Relaxed structures: Fm-3m SrO(100) on P-3m1 MgBe2N2(0001)

3 cells of SrO(100) on 5 of MgBe2N2(0001), with [001] along [1-100]; the film is strained by −1.2% and −4.9% in the plane and +1.9% along its normal. The learned potential PET-MAD placed the film on the substrate, for up to three pairs of terminations. DFT then relaxed up to 6 Å on each side of the interface, with the rest of the substrate held and the rest of the film rigid, and the same atoms of each slab alone.

The interface (40 Be, 20 Mg, 40 N, 21 O and 21 Sr atoms), relaxed in r2SCAN+rVV10:
142
Lattice="0 5.0874 0 -7.343 -2.5437 0 0 0 50.4" pbc="T T F"
Be -5.872 -1.695 6.838
Be -7.34 0.849 6.838
Be -4.403 0.849 6.838
Be -1.466 0.849 6.838
Be -2.935 3.392 6.838
N -7.341 -0.847 7.186
N -4.404 -0.847 7.186
N -5.872 1.696 7.186
N -2.935 1.696 7.186
N -1.466 4.24 7.186
Mg -7.338 -2.542 8.633
Mg -5.869 0.002 8.633
Mg -2.932 0.002 8.633
Mg -4.4 2.545 8.633
Mg -1.463 2.545 8.633
N -5.87 -1.695 10.034
N -7.339 0.849 10.034
N -4.402 0.849 10.034
N -1.465 0.849 10.034
N -2.933 3.393 10.034
Be -7.34 -0.846 10.506
Be -4.403 -0.846 10.506
Be -5.872 1.697 10.506
Be -2.934 1.697 10.506
Be -1.466 4.241 10.506
Be -5.874 -1.696 11.798
Be -4.406 0.848 11.798
Be -1.469 0.848 11.798
Be -2.937 3.392 11.798
Be 0 3.392 11.798
N -4.406 -0.848 12.277
N -5.874 1.696 12.277
N -2.937 1.696 12.277
N 0 1.696 12.277
N -1.469 4.239 12.277
Mg -5.874 0 13.674
Mg -2.937 0 13.674
Mg 0 0 13.674
Mg -4.406 2.544 13.674
Mg -1.469 2.544 13.674
N -5.874 -1.696 15.07
N -4.406 0.848 15.07
N -1.469 0.848 15.07
N -2.937 3.392 15.07
N 0 3.392 15.07
Be -4.406 -0.848 15.55
Be -5.874 1.696 15.55
Be -2.937 1.696 15.55
Be 0 1.696 15.55
Be -1.469 4.239 15.55
Be -5.874 -1.696 16.851
Be -4.406 0.848 16.851
Be -1.469 0.848 16.851
Be -2.937 3.392 16.851
Be 0 3.392 16.851
N -4.406 -0.848 17.33
N -5.874 1.696 17.33
N -2.937 1.696 17.33
N 0 1.696 17.33
N -1.469 4.239 17.33
Mg -5.874 0 18.727
Mg -2.937 0 18.727
Mg 0 0 18.727
Mg -4.406 2.544 18.727
Mg -1.469 2.544 18.727
N -5.874 -1.696 20.124
N -4.406 0.848 20.124
N -1.469 0.848 20.124
N -2.937 3.392 20.124
N 0 3.392 20.124
Be -4.406 -0.848 20.603
Be -5.874 1.696 20.603
Be -2.937 1.696 20.603
Be 0 1.696 20.603
Be -1.469 4.239 20.603
Be -5.908 -1.711 21.896
Be -4.406 0.832 21.872
Be -1.453 0.875 21.921
Be -2.903 3.376 21.896
Be -0.015 3.418 21.921
N -4.405 -0.855 22.359
N -5.877 1.693 22.36
N -2.935 1.693 22.36
N -0.007 1.702 22.405
N -1.461 4.246 22.405
Mg -4.405 2.53 23.619
Mg -5.918 -0.003 23.708
Mg -2.893 -0.003 23.709
Mg -0.093 0.064 23.984
Mg -1.374 2.608 23.985
N -4.405 0.794 25.073
N -5.81 -1.716 25.227
N -3.001 3.372 25.228
Be -4.405 -0.885 25.308
N -7.2 0.888 25.293
N -1.611 0.889 25.293
Be -5.753 1.685 25.397
Be -3.057 1.686 25.399
Be -6.975 -0.64 26.003
Be -1.834 4.448 26.004
O -6.886 -0.65 27.694
O -1.921 -0.65 27.695
Sr -6.812 1.928 27.82
Sr -1.995 1.928 27.821
Sr -4.404 -0.642 27.929
O -4.403 1.889 28.195
Sr -6.849 -0.636 30.475
O -4.403 -0.642 30.505
Sr -1.957 -0.636 30.475
O -6.885 1.904 30.482
O -1.921 1.904 30.483
Sr -4.403 1.904 30.553
O -6.85 -0.637 33.112
Sr -4.402 -0.637 33.112
O -1.954 -0.637 33.112
Sr -6.85 1.907 33.112
O -4.402 1.907 33.112
Sr -1.954 1.907 33.112
Sr -6.85 -0.637 35.735
O -4.402 -0.637 35.735
Sr -1.954 -0.637 35.735
O -6.85 1.907 35.735
Sr -4.402 1.907 35.735
O -1.954 1.907 35.735
O -6.85 -0.637 38.358
Sr -4.402 -0.637 38.358
O -1.954 -0.637 38.358
Sr -6.85 1.907 38.358
O -4.402 1.907 38.358
Sr -1.954 1.907 38.358
Sr -6.851 -0.636 40.98
O -4.403 -0.638 40.973
Sr -1.955 -0.636 40.98
O -6.85 1.905 40.973
Sr -4.403 1.907 40.98
O -1.955 1.905 40.973
O -6.851 -0.644 43.496
O -1.956 -0.644 43.496
O -4.403 1.9 43.496
Sr -4.403 -0.64 43.588
Sr -6.851 1.904 43.588
Sr -1.955 1.904 43.588

The strained slab of Fm-3m SrO(100) alone (21 O and 21 Sr atoms), relaxed in r2SCAN+rVV10:
42
Lattice="0 5.0874 0 -7.343 -2.5437 0 0 0 28.8" pbc="T T F"
O -6.845 -0.621 6.639
Sr -4.398 -0.62 6.57
O -1.95 -0.621 6.639
Sr -6.846 1.924 6.569
O -4.398 1.923 6.639
Sr -1.95 1.924 6.57
O -4.398 -0.619 9.137
O -6.846 1.924 9.137
O -1.95 1.925 9.137
Sr -6.846 -0.619 9.166
Sr -1.95 -0.619 9.166
Sr -4.398 1.925 9.165
O -6.845 -0.618 11.777
Sr -4.398 -0.618 11.777
O -1.95 -0.618 11.777
Sr -6.845 1.926 11.777
O -4.398 1.926 11.777
Sr -1.95 1.926 11.777
Sr -6.845 -0.618 14.4
O -4.398 -0.618 14.4
Sr -1.95 -0.618 14.4
O -6.845 1.926 14.4
Sr -4.398 1.926 14.4
O -1.95 1.926 14.4
O -6.845 -0.618 17.022
Sr -4.398 -0.618 17.022
O -1.95 -0.618 17.022
Sr -6.845 1.926 17.022
O -4.398 1.926 17.022
Sr -1.95 1.926 17.022
Sr -6.846 -0.617 19.645
O -4.398 -0.619 19.638
Sr -1.951 -0.617 19.645
O -6.846 1.925 19.638
Sr -4.399 1.926 19.645
O -1.951 1.925 19.638
O -6.846 -0.625 22.16
O -1.951 -0.625 22.16
O -4.399 1.919 22.16
Sr -4.398 -0.621 22.252
Sr -6.846 1.923 22.252
Sr -1.951 1.923 22.252
